Relaxed crystal structures

K2CeBr6 (C2/m), relaxed in r2SCAN+rVV10:
{"group": "C2/m", "cell": {"a": 13.059, "b": 7.548, "c": 7.721, "beta": 125.53}, "sites": [["K", "4i", 0.2424, 0, 0.7283], ["Ce", "2a", 0, 0, 0], ["Br", "4i", 0.253, 0, 0.1614], ["Br", "8j", 0.0477, 0.2553, 0.2974]]}

KAuBr3 (C2/m), relaxed in r2SCAN+rVV10:
{"group": "C2/m", "cell": {"a": 11.996, "b": 7.196, "c": 8.168, "beta": 117.32}, "sites": [["K", "4i", 0.2182, 0, 0.7204], ["Au", "2a", 0, 0, 0], ["Au", "2d", 0, 0.5, 0.5], ["Br", "4i", 0.2275, 0, 0.1267], ["Br", "8j", 0.0489, 0.2579, 0.3261]]}

KAgBr3 (Pnma), relaxed in r2SCAN+rVV10:
{"group": "Pnma", "cell": {"a": 7.964, "b": 10.412, "c": 7.042}, "sites": [["K", "4c", 0.095, 0.25, 0.4628], ["Ag", "4a", 0, 0, 0], ["Br", "4c", 0.0073, 0.25, 0.9296], ["Br", "8d", 0.1786, 0.535, 0.7009]]}

K2AgAuBr6 (P21/c), relaxed in r2SCAN+rVV10:
{"group": "P2_1/n", "cell": {"a": 7.564, "b": 7.277, "c": 11.288, "beta": 82.44}, "sites": [["K", "4e", 0.9893, 0.5536, 0.2335], ["Au", "2a", 0, 0, 0], ["Ag", "2d", 0, 0, 0.5], ["Br", "4e", 0.0835, 1.0016, 0.2744], ["Br", "4e", 0.2618, 0.2058, 0.9482], ["Br", "4e", 0.1983, 0.7291, 0.9565]]}

K2CuAuBr6 (P21/c), relaxed in r2SCAN+rVV10:
{"group": "P2_1/n", "cell": {"a": 7.365, "b": 7.301, "c": 10.917, "beta": 84.83}, "sites": [["K", "4e", 0.9852, 0.5496, 0.2385], ["Au", "2a", 0, 0, 0], ["Cu", "2d", 0, 0, 0.5], ["Br", "4e", 0.0706, 0.0008, 0.2882], ["Br", "4e", 0.2691, 0.2088, 0.9613], ["Br", "4e", 0.2064, 0.7299, 0.9628]]}

K2PdBr5 (P4/mcc), relaxed in r2SCAN+rVV10:
{"group": "P4/mcc", "cell": {"a": 7.078, "c": 10.397}, "sites": [["K", "4f", 0, 0.5, 0.25], ["Pd", "2b", 0, 0, 0], ["Br", "2a", 0, 0, 0.25], ["Br", "8m", 0.2148, 0.2785, 0]]}

K2CuAuBr6 (P21/c), relaxed in r2SCAN:
{"group": "P2_1/n", "cell": {"a": 7.587, "b": 7.367, "c": 11.083, "beta": 82.94}, "sites": [["K", "4e", 0.9892, 0.5407, 0.2336], ["Au", "2a", 0, 0, 0], ["Cu", "2d", 0, 0, 0.5], ["Br", "4e", 0.0748, -0.0041, 0.2921], ["Br", "4e", 0.2547, 0.2157, 0.9562], ["Br", "4e", 0.2108, 0.7397, 0.9619]]}

K2CuAuBr6 (P21/c), relaxed in r2SCAN+rVV10:
{"group": "P2_1/n", "cell": {"a": 6.842, "b": 8.262, "c": 10.327, "beta": 90.86}, "sites": [["K", "4e", 0.955, 0.6089, 0.2504], ["Au", "2a", 0, 0, 0], ["Cu", "2d", 0, 0, 0.5], ["Br", "4e", 0.0659, 1.0143, 0.241], ["Br", "4e", 0.2964, 0.169, 0.9652], ["Br", "4e", 0.22, 0.65, 0.9693]]}

K2CuAuBr6 (P21), relaxed in r2SCAN+rVV10:
{"group": "P2_1", "cell": {"a": 4.367, "b": 14.444, "c": 9.196, "beta": 98.7}, "sites": [["K", "2a", 0.7498, 0.1706, 0.3318], ["K", "2a", 0.2239, 0.8314, 0.1872], ["Au", "2a", 0.2592, 0.0545, 0.9097], ["Cu", "2a", 0.7404, 0.9491, 0.5819], ["Br", "2a", 0.303, 0.2149, 0.0206], ["Br", "2a", 0.697, 0.9938, 0.0975], ["Br", "2a", 0.8107, 0.1022, 0.7081], ["Br", "2a", 0.7213, 0.7958, 0.4787], ["Br", "2a", 0.2829, 0.007, 0.4252], ["Br", "2a", 0.1617, 0.8974, 0.7823]]}
